Relaxed structures: P4/nmm SrTiN2(001) on Pm-3m CsHgF3(110)

6 cells of SrTiN2(001) on 3 of CsHgF3(110), with [100] along [1-11]; the film is strained by +2.1% and −3.7% in the plane and +0.9% along its normal. The learned potential PET-MAD placed the film on the substrate, for up to three pairs of terminations. DFT then relaxed up to 6 Å on each side of the interface, with the rest of the substrate held and the rest of the film rigid, and the same atoms of each slab alone.

The interface (21 Cs, 63 F, 21 Hg, 72 N, 36 Sr and 36 Ti atoms), relaxed in r2SCAN+rVV10:
249
Lattice="4.5725 6.4665 0 -9.145 6.4665 0 0 0 60.48" pbc="T T F"
F -6.861 4.933 7.698
F -2.289 4.933 7.698
F 2.284 4.933 7.698
Hg -2.285 3.244 8.921
Hg 2.288 3.244 8.921
Hg -2.285 9.711 8.921
F 0.002 2.889 9.01
Cs -4.574 6.312 8.983
Cs -0.002 6.312 8.983
F -4.57 9.356 9.01
F 0.002 9.356 9.01
Cs -4.574 12.778 8.983
F -6.858 8.072 10.332
F -2.285 8.072 10.332
F 2.287 8.072 10.332
F -6.863 4.86 10.716
F -2.291 4.86 10.716
F 2.282 4.86 10.716
F 0.005 0.113 12.171
Cs -4.571 3.266 12.169
Cs 0.002 3.266 12.169
Hg -6.856 6.524 12.177
Hg -2.283 6.524 12.177
Hg 2.289 6.524 12.177
F -4.568 6.579 12.171
F 0.005 6.579 12.171
Cs -4.571 9.732 12.169
F -2.286 1.617 13.787
F -6.859 4.85 13.787
F -2.286 4.85 13.787
F 2.286 4.85 13.787
F -6.859 8.083 13.787
F -2.286 8.083 13.787
Cs 0 0 15.403
F -4.572 3.233 15.403
Hg -2.286 3.233 15.403
F 0 3.233 15.403
Hg 2.286 3.233 15.403
Cs -4.572 6.466 15.403
Cs 0 6.466 15.403
F -4.572 9.7 15.403
Hg -2.286 9.7 15.403
F -2.286 1.617 17.02
F -6.859 4.85 17.02
F -2.286 4.85 17.02
F 2.286 4.85 17.02
F -6.859 8.083 17.02
F -2.286 8.083 17.02
F 0 0 18.636
Cs -4.572 3.233 18.636
Cs 0 3.233 18.636
Hg -6.859 6.466 18.636
F -4.572 6.466 18.636
Hg -2.286 6.467 18.636
F 0 6.466 18.636
Hg 2.286 6.466 18.636
Cs -4.572 9.7 18.636
F -2.286 1.617 20.253
F -6.859 4.85 20.253
F -2.286 4.85 20.253
F 2.286 4.85 20.253
F -6.859 8.083 20.253
F -2.286 8.083 20.253
Cs 0 0 21.87
F -4.572 3.233 21.87
Hg -2.286 3.233 21.87
F 0 3.233 21.87
Hg 2.286 3.233 21.87
Cs -4.572 6.466 21.87
Cs 0 6.466 21.87
F -4.572 9.7 21.87
Hg -2.286 9.7 21.87
F -2.286 1.617 23.486
F -6.859 4.85 23.486
F -2.286 4.85 23.486
F 2.286 4.85 23.486
F -6.859 8.083 23.486
F -2.286 8.083 23.486
Cs -0.005 9.666 24.938
Cs -0.02 3.217 25.026
F 0.022 6.332 25.029
F -4.585 6.641 25.015
Cs -4.487 9.78 25.044
F -0.017 0.109 25.093
Hg -2.291 6.433 25.123
Hg -6.849 6.548 25.13
Hg 2.272 6.473 25.164
F -2.592 4.689 26.593
F 2.399 4.737 26.682
F -6.783 5.038 26.749
F -2.113 8.088 26.659
F -6.788 8.363 26.765
F 2.058 8.025 26.874
Cs -4.391 6.877 28.032
Cs -0.243 5.761 28.068
Cs 0.052 0.177 28.156
Hg -1.259 9.854 28.351
Hg -6.487 9.792 28.523
Hg -3.087 2.994 28.622
F -4.215 10.044 29.147
F -0.839 2.879 29.207
F -2.794 5.089 29.529
F 2.387 5.264 29.467
F -6.746 7.822 29.524
F 0.646 7.618 29.925
Sr -0.242 3.025 31.55
Sr -4.072 10.504 31.528
Sr 2.013 6.309 31.583
Sr -0.858 8.395 31.678
Sr -3.222 5.204 31.81
Sr -6.349 7.332 31.795
N 0.141 0.317 32.056
N -2.814 2.585 32.144
N 2.454 3.533 32.079
N -5.941 4.609 32.061
N -0.58 5.677 32.123
N -3.614 7.89 32.071
Ti 0.156 0.32 33.857
Ti -2.851 2.502 33.921
Ti 2.457 3.565 33.871
Ti -5.939 4.629 33.864
Ti -0.572 5.708 33.909
Ti -3.629 7.89 33.871
N 1.326 1.933 34.442
N -4.786 6.262 34.419
N -1.727 4.111 34.537
N 3.602 5.18 34.471
N 0.561 7.34 34.457
N -2.491 9.491 34.484
N -1.336 1.403 34.735
N -4.404 3.573 34.719
N 0.947 4.634 34.741
N -7.449 5.719 34.699
N -2.116 6.801 34.71
N -5.161 8.953 34.712
Ti -0.194 3.018 35.229
Ti -3.262 5.19 35.232
Ti 2.085 6.257 35.226
Ti -6.303 7.333 35.221
Ti -0.967 8.415 35.226
Ti -4.02 10.571 35.222
N -0.205 3.024 37.062
N -3.253 5.18 37.062
N 2.082 6.257 37.062
N -6.301 7.335 37.062
N -0.967 8.413 37.062
N -4.015 10.568 37.062
Sr 0.176 0.332 37.185
Sr -2.872 2.488 37.185
Sr 2.462 3.566 37.185
Sr -5.921 4.643 37.185
Sr -0.586 5.721 37.185
Sr -3.634 7.877 37.185
Sr -0.205 3.027 39.678
Sr -3.254 5.183 39.678
Sr 2.081 6.26 39.678
Sr -6.302 7.338 39.678
Sr -0.967 8.416 39.678
Sr -4.016 10.571 39.678
N 0.177 0.329 39.801
N -2.872 2.485 39.801
N 2.463 3.562 39.801
N -5.92 4.64 39.801
N -0.586 5.718 39.801
N -3.634 7.873 39.801
Ti 0.177 0.329 41.634
Ti -2.872 2.485 41.634
Ti 2.463 3.562 41.634
Ti -5.92 4.64 41.634
Ti -0.585 5.718 41.634
Ti -3.634 7.873 41.634
N 1.321 1.946 42.181
N -1.727 4.101 42.181
N 3.607 5.179 42.181
N -4.776 6.257 42.181
N 0.559 7.334 42.181
N -2.489 9.49 42.181
N -1.346 1.406 42.442
N -4.394 3.562 42.442
N 0.941 4.639 42.442
N -7.442 5.717 42.442
N -2.108 6.795 42.442
N -5.156 8.95 42.442
Ti -0.205 3.024 42.988
Ti -3.253 5.18 42.988
Ti 2.082 6.258 42.988
Ti -6.301 7.335 42.988
Ti -0.967 8.413 42.988
Ti -4.015 10.569 42.988
N -0.205 3.024 44.821
N -3.253 5.18 44.821
N 2.082 6.257 44.821
N -6.301 7.335 44.821
N -0.967 8.413 44.821
N -4.015 10.568 44.821
Sr 0.176 0.332 44.944
Sr -2.872 2.488 44.944
Sr 2.462 3.566 44.944
Sr -5.921 4.643 44.944
Sr -0.586 5.721 44.944
Sr -3.634 7.877 44.944
Sr -0.205 3.027 47.437
Sr -3.254 5.183 47.437
Sr 2.081 6.26 47.437
Sr -6.302 7.338 47.437
Sr -0.967 8.416 47.437
Sr -4.016 10.571 47.437
N 0.177 0.329 47.56
N -2.872 2.485 47.56
N 2.463 3.562 47.56
N -5.92 4.64 47.56
N -0.586 5.718 47.56
N -3.634 7.873 47.56
Ti 0.178 0.331 49.391
Ti -2.871 2.486 49.391
Ti 2.464 3.564 49.391
Ti -5.919 4.642 49.391
Ti -0.584 5.719 49.391
Ti -3.632 7.875 49.391
N 1.32 1.947 49.898
N -1.728 4.102 49.898
N 3.607 5.18 49.898
N -4.776 6.258 49.898
N 0.558 7.335 49.898
N -2.49 9.491 49.898
N -1.347 1.407 50.216
N -4.395 3.563 50.216
N 0.939 4.641 50.216
N -7.444 5.718 50.216
N -2.109 6.796 50.216
N -5.157 8.952 50.216
Ti -0.201 3.025 50.727
Ti -3.249 5.181 50.727
Ti 2.086 6.258 50.727
Ti -6.298 7.336 50.727
Ti -0.963 8.414 50.727
Ti -4.011 10.569 50.727
N -0.197 3.018 52.546
N -3.245 5.173 52.546
N 2.09 6.251 52.546
N -6.293 7.329 52.546
N -0.959 8.407 52.546
N -4.007 10.562 52.546
Sr 0.185 0.332 52.718
Sr -2.864 2.488 52.718
Sr 2.471 3.566 52.718
Sr -5.912 4.643 52.718
Sr -0.577 5.721 52.718
Sr -3.626 7.877 52.718

The strained slab of P4/nmm SrTiN2(001) alone (72 N, 36 Sr and 36 Ti atoms), relaxed in r2SCAN+rVV10:
144
Lattice="4.5725 6.4665 0 -9.145 6.4665 0 0 0 34.56" pbc="T T F"
Sr -0.196 3.027 6.909
Sr -3.245 5.183 6.908
Sr 2.091 6.26 6.908
Sr -6.293 7.338 6.908
Sr -0.957 8.415 6.907
Sr -4.006 10.571 6.908
N 0.185 0.33 7.045
N -2.864 2.485 7.045
N 2.471 3.563 7.045
N -5.912 4.641 7.045
N -0.577 5.719 7.045
N -3.626 7.875 7.045
Ti 0.184 0.331 8.861
Ti -2.864 2.486 8.861
Ti 2.471 3.564 8.861
Ti -5.912 4.642 8.861
Ti -0.578 5.72 8.861
Ti -3.626 7.875 8.861
N 1.327 1.947 9.404
N -1.721 4.103 9.404
N 3.614 5.18 9.403
N -4.769 6.258 9.403
N 0.565 7.336 9.404
N -2.483 9.492 9.404
N -1.34 1.408 9.666
N -4.388 3.564 9.666
N 0.946 4.641 9.666
N -7.437 5.719 9.666
N -2.102 6.797 9.667
N -5.151 8.952 9.666
Ti -0.197 3.025 10.211
Ti -3.245 5.181 10.211
Ti 2.089 6.259 10.211
Ti -6.294 7.336 10.211
Ti -0.959 8.414 10.211
Ti -4.008 10.57 10.211
N -0.197 3.025 12.035
N -3.246 5.18 12.035
N 2.089 6.258 12.035
N -6.294 7.336 12.035
N -0.96 8.414 12.035
N -4.008 10.569 12.035
Sr 0.183 0.333 12.158
Sr -2.865 2.489 12.158
Sr 2.47 3.566 12.158
Sr -5.913 4.644 12.158
Sr -0.579 5.722 12.158
Sr -3.627 7.877 12.158
Sr -0.198 3.028 14.651
Sr -3.246 5.183 14.651
Sr 2.088 6.261 14.651
Sr -6.295 7.339 14.651
Sr -0.96 8.417 14.651
Sr -4.008 10.572 14.651
N 0.184 0.33 14.774
N -2.865 2.485 14.774
N 2.47 3.563 14.774
N -5.913 4.641 14.774
N -0.578 5.718 14.774
N -3.627 7.874 14.774
Ti 0.184 0.33 16.607
Ti -2.864 2.485 16.607
Ti 2.47 3.563 16.607
Ti -5.912 4.641 16.607
Ti -0.578 5.719 16.607
Ti -3.626 7.874 16.607
N 1.329 1.946 17.154
N -1.72 4.102 17.154
N 3.615 5.18 17.154
N -4.768 6.257 17.154
N 0.566 7.335 17.154
N -2.482 9.491 17.154
N -1.338 1.407 17.415
N -4.387 3.562 17.415
N 0.948 4.64 17.415
N -7.435 5.718 17.415
N -2.1 6.795 17.415
N -5.149 8.951 17.415
Ti -0.198 3.025 17.961
Ti -3.246 5.181 17.961
Ti 2.089 6.258 17.961
Ti -6.294 7.336 17.961
Ti -0.959 8.414 17.961
Ti -4.008 10.569 17.961
N -0.197 3.025 19.794
N -3.246 5.18 19.794
N 2.089 6.258 19.794
N -6.294 7.336 19.794
N -0.96 8.414 19.794
N -4.008 10.569 19.794
Sr 0.183 0.333 19.917
Sr -2.865 2.489 19.917
Sr 2.47 3.566 19.917
Sr -5.913 4.644 19.917
Sr -0.579 5.722 19.917
Sr -3.627 7.877 19.917
Sr -0.198 3.028 22.41
Sr -3.246 5.183 22.41
Sr 2.088 6.261 22.41
Sr -6.295 7.339 22.41
Sr -0.96 8.417 22.41
Sr -4.008 10.572 22.41
N 0.184 0.33 22.533
N -2.865 2.485 22.533
N 2.47 3.563 22.533
N -5.913 4.641 22.533
N -0.578 5.718 22.533
N -3.627 7.874 22.533
Ti 0.185 0.331 24.365
Ti -2.863 2.487 24.365
Ti 2.472 3.565 24.365
Ti -5.911 4.642 24.365
Ti -0.577 5.72 24.365
Ti -3.625 7.876 24.365
N 1.328 1.948 24.871
N -1.721 4.103 24.871
N 3.614 5.181 24.871
N -4.769 6.258 24.871
N 0.566 7.336 24.871
N -2.483 9.492 24.871
N -1.34 1.408 25.189
N -4.388 3.563 25.189
N 0.947 4.641 25.189
N -7.436 5.719 25.189
N -2.102 6.797 25.189
N -5.15 8.952 25.189
Ti -0.194 3.026 25.7
Ti -3.242 5.181 25.7
Ti 2.093 6.259 25.7
Ti -6.29 7.337 25.7
Ti -0.956 8.415 25.7
Ti -4.004 10.57 25.7
N -0.19 3.018 27.519
N -3.238 5.174 27.519
N 2.097 6.252 27.519
N -6.286 7.33 27.519
N -0.952 8.407 27.519
N -4 10.563 27.519
Sr 0.192 0.333 27.692
Sr -2.857 2.489 27.692
Sr 2.478 3.566 27.692
Sr -5.905 4.644 27.692
Sr -0.57 5.722 27.692
Sr -3.619 7.877 27.692
